Relaxed crystal structures

CsHgBr3 (P3121), relaxed in r2SCAN+rVV10:
{"group": "P3_121", "cell": {"a": 8.002, "c": 9.722}, "sites": [["Cs", "3a", 0.3018, 0, "1/3"], ["Hg", "3b", 0.3298, 0, "5/6"], ["Br", "3a", 0.7903, 0, "1/3"], ["Br", "6c", 0.243, 0.7341, 0.0091]]}

CsHg2Cl3 (P4/mmm), relaxed in r2SCAN+rVV10:
{"group": "P4/mmm", "cell": {"a": 4.359, "c": 10.772}, "sites": [["Cs", "1d", 0.5, 0.5, 0.5], ["Hg", "2g", 0, 0, 0.1168], ["Cl", "2g", 0, 0, 0.3424], ["Cl", "1c", 0.5, 0.5, 0]]}

CsHg4Cl5 (C2/m), relaxed in r2SCAN+rVV10:
{"group": "C2/m", "cell": {"a": 11.964, "b": 4.439, "c": 22.475, "beta": 107.37}, "sites": [["Cs", "4i", 0.6011, 0, 0.4512], ["Hg", "4i", 0.209, 0, 0.0721], ["Hg", "4i", 0.0357, 0, 0.1168], ["Hg", "4i", 0.456, 0, 0.2602], ["Hg", "4i", 0.2887, 0, 0.3099], ["Cl", "4i", 0.3773, 0, 0.0307], ["Cl", "4i", 0.8681, 0, 0.1592], ["Cl", "4i", 0.6225, 0, 0.2175], ["Cl", "4i", 0.1105, 0, 0.3419], ["Cl", "4i", 0.8681, 0, 0.4214]]}

CsHg4BrCl4 (C2/m), relaxed in r2SCAN+rVV10:
{"group": "C2/m", "cell": {"a": 12.054, "b": 4.57, "c": 22.265, "beta": 107.4}, "sites": [["Cs", "4i", 0.5968, 0, 0.4463], ["Hg", "4i", 0.2063, 0, 0.0706], ["Hg", "4i", 0.0315, 0, 0.1138], ["Hg", "4i", 0.4458, 0, 0.2543], ["Hg", "4i", 0.2766, 0, 0.3023], ["Cl", "4i", 0.3749, 0, 0.0299], ["Cl", "4i", 0.8634, 0, 0.1553], ["Cl", "4i", 0.6134, 0, 0.2127], ["Cl", "4i", 0.0998, 0, 0.3353], ["Br", "4i", 0.8626, 0, 0.4162]]}

CsHg4Cl5 (Cm), relaxed in r2SCAN+rVV10:
{"group": "Cm", "cell": {"a": 11.874, "b": 4.331, "c": 13.415, "beta": 115.4}, "sites": [["Cs", "2a", 0.3041, 0, 0.3177], ["Hg", "2a", 0.0954, 0, 0.9724], ["Hg", "2a", 0.9548, 0, 0.0736], ["Hg", "2a", 0.7887, 0, 0.6332], ["Hg", "2a", 0.6251, 0, 0.7103], ["Cl", "2a", 0.2348, 0, 0.8783], ["Cl", "2a", 0.7703, 0, 0.1118], ["Cl", "2a", 0.46, 0, 0.7745], ["Cl", "2a", 0.9284, 0, 0.5423], ["Cl", "2a", 0.5528, 0, 0.2419]]}

HgCl (Immm), relaxed in r2SCAN+rVV10:
{"group": "Immm", "cell": {"a": 4.358, "b": 4.463, "c": 11.014}, "sites": [["Hg", "4i", 0, 0, 0.1161], ["Cl", "4i", 0, 0, 0.3389]]}

CsHg4Cl5 (P4/nmm), relaxed in r2SCAN+rVV10:
{"group": "P4/nmm", "origin": 2, "cell": {"a": 4.475, "c": 28.855}, "sites": [["Cs", "2c", 0.25, 0.25, 0.4502], ["Hg", "2c", 0.25, 0.25, 0.0505], ["Hg", "2c", 0.25, 0.25, 0.139], ["Hg", "2c", 0.25, 0.25, 0.7593], ["Hg", "2c", 0.25, 0.25, 0.6703], ["Cl", "2c", 0.25, 0.25, 0.9658], ["Cl", "2c", 0.25, 0.25, 0.2235], ["Cl", "2c", 0.25, 0.25, 0.8439], ["Cl", "2c", 0.25, 0.25, 0.5784], ["Cl", "2c", 0.25, 0.25, 0.3426]]}
